Relaxed structures: Si0.09375Ge0.90625/Si0.875Ge0.125 on Si0.375Ge0.625(001)

Each layer is strained to the substrate's lattice, and an alloy is one quasirandom cell.

A superlattice of the two layers (Ge47Si49), relaxed in r2SCAN:
96
Lattice="7.8743 0 0 0 7.8743 0 0 0 33.1208" pbc="T T T"
Si 0.019 0.005 0.705
Ge 7.867 3.931 0.676
Ge 3.945 3.961 0.696
Ge 3.917 7.851 0.724
Ge 5.936 0.024 2.112
Ge 1.963 3.941 2.103
Ge 5.911 3.914 2.133
Si 1.939 7.872 2.085
Ge 1.965 1.939 3.493
Si 5.909 1.964 3.52
Ge 1.957 5.937 3.502
Ge 5.916 5.91 3.53
Ge 3.959 1.961 4.912
Ge 7.851 1.965 4.917
Ge 3.931 5.914 4.936
Ge 0.005 5.91 4.955
Ge 3.94 0.006 6.365
Ge 7.871 0.008 6.368
Ge 0.001 3.929 6.363
Ge 3.936 3.932 6.36
Ge 1.969 0.006 7.792
Ge 5.905 0.001 7.796
Ge 1.965 3.931 7.798
Ge 5.91 3.936 7.803
Ge 1.965 1.965 9.229
Ge 5.91 1.96 9.234
Ge 1.965 5.91 9.227
Ge 5.911 5.914 9.233
Ge 0.004 1.937 10.674
Ge 3.934 1.962 10.651
Ge 0.001 5.937 10.679
Ge 3.938 5.911 10.657
Si 0.022 0.004 12.093
Ge 3.914 0.004 12.096
Ge 3.942 3.932 12.073
Ge 7.87 3.933 12.074
Si 1.942 0.001 13.465
Ge 5.934 0.028 13.486
Ge 1.969 3.936 13.49
Ge 5.906 3.909 13.515
Ge 1.962 1.935 14.882
Si 5.91 1.96 14.904
Ge 1.965 5.94 14.879
Ge 5.908 5.914 14.901
Ge 3.961 1.956 16.301
Ge 7.849 1.962 16.312
Ge 0.003 5.912 16.325
Ge 3.933 5.919 16.325
Si 3.942 0.006 17.708
Si 3.938 3.932 17.68
Si 7.872 3.939 17.686
Si 7.868 7.873 17.702
Si 1.965 0.001 19.023
Si 1.968 3.936 19.005
Si 5.906 3.94 19.019
Si 5.909 7.871 19.037
Si 1.944 1.976 20.334
Si 5.929 1.972 20.352
Si 1.971 5.898 20.352
Si 5.903 5.902 20.371
Si 0.01 1.974 21.695
Ge 3.926 1.974 21.699
Si 0.006 5.899 21.692
Si 3.931 5.9 21.705
Si 0.006 3.939 23.038
Si 0.031 7.871 23.014
Si 3.907 7.853 23.044
Si 3.931 3.958 23.068
Ge 5.913 0.018 24.37
Si 1.961 3.944 24.394
Si 5.913 3.921 24.372
Si 1.962 7.867 24.394
Si 1.945 1.971 25.715
Si 5.93 1.995 25.735
Si 1.965 5.903 25.743
Ge 5.909 5.878 25.765
Si 0.005 1.975 27.08
Ge 3.932 1.977 27.087
Si 0.03 5.901 27.103
Si 3.908 5.899 27.11
Si 0.009 3.939 28.429
Si 0.005 7.873 28.413
Si 3.932 7.854 28.443
Si 3.928 3.959 28.469
Si 1.954 3.942 29.787
Si 5.92 3.946 29.775
Si 1.96 7.87 29.764
Si 5.915 7.866 29.75
Si 1.939 1.961 31.088
Si 5.936 1.956 31.081
Si 1.958 5.914 31.12
Si 5.917 5.918 31.112
Si 0.001 1.935 32.445
Ge 3.937 1.96 32.421
Si 3.941 5.914 32.432
Si 7.872 5.938 32.464
